Relaxed crystal structures

InSI (P21/c), relaxed in r2SCAN+rVV10:
{"group": "P2_1/c", "cell": {"a": 7.728, "b": 7.28, "c": 7.477, "beta": 114.26}, "sites": [["In", "4e", 0.0755, 0.1686, 0.3688], ["S", "4e", 0.1357, 0.6671, 0.9322], ["I", "4e", 0.3564, 0.1253, 0.1461]]}

InAlS2 (C2/c), relaxed in r2SCAN+rVV10:
{"group": "C2/c", "cell": {"a": 9.913, "b": 8.132, "c": 5.87, "beta": 126.53}, "sites": [["In", "4e", 0, 0.4313, 0.25], ["Al", "4e", 0, 0.9891, 0.25], ["S", "8f", 0.1513, 0.1507, 0.1626]]}

CsInS3 (P21/c), relaxed in r2SCAN+rVV10:
{"group": "P2_1/c", "cell": {"a": 7.551, "b": 12.537, "c": 6.772, "beta": 105.11}, "sites": [["Cs", "4e", 0.2658, 0.9144, 0.2805], ["In", "4e", 0.1779, 0.2259, 0.6429], ["S", "4e", -0.0068, 0.1616, 0.3129], ["S", "4e", 0.4503, 0.3309, 0.6172], ["S", "4e", 0.3014, 0.4262, 0.3735]]}

InAlS2 (P21/c), relaxed in r2SCAN+rVV10:
{"group": "P2_1/a", "cell": {"a": 10.983, "b": 5.806, "c": 7.025, "beta": 115.33}, "sites": [["In", "4e", 0.1532, 0.6326, 0.6342], ["Al", "4e", -0.0038, 0.2494, -0.0171], ["S", "4e", 0.0535, 0.0194, 0.2688], ["S", "4e", 0.1686, 0.4976, 0.0498]]}

In3TaS4 (I-43m), relaxed in r2SCAN+rVV10:
{"group": "I-43m", "cell": {"a": 7.554}, "sites": [["Ta", "2a", 0, 0, 0], ["In", "6b", 0, 0.5, 0.5], ["S", "8c", 0.1737, 0.1737, 0.1737]]}

KIn3S4 (I422), relaxed in r2SCAN+rVV10:
{"group": "I422", "cell": {"a": 7.691, "c": 6.694}, "sites": [["K", "2a", 0, 0, 0], ["In", "2b", 0, 0, 0.5], ["In", "4c", 0, 0.5, 0], ["S", "8j", 0.1704, 0.6704, 0.25]]}

Rb2In2S5 (C2/c), relaxed in r2SCAN+rVV10:
{"group": "C2/c", "cell": {"a": 12.113, "b": 7.114, "c": 13.294, "beta": 105.42}, "sites": [["Rb", "8f", 0.8207, 0.5182, 0.864], ["In", "8f", 0.9815, 0.9907, 0.1126], ["S", "4e", 0, 0.2237, 0.25], ["S", "8f", 0.9319, 0.6848, 0.1813], ["S", "8f", 0.1609, 0.9598, 0.0575]]}
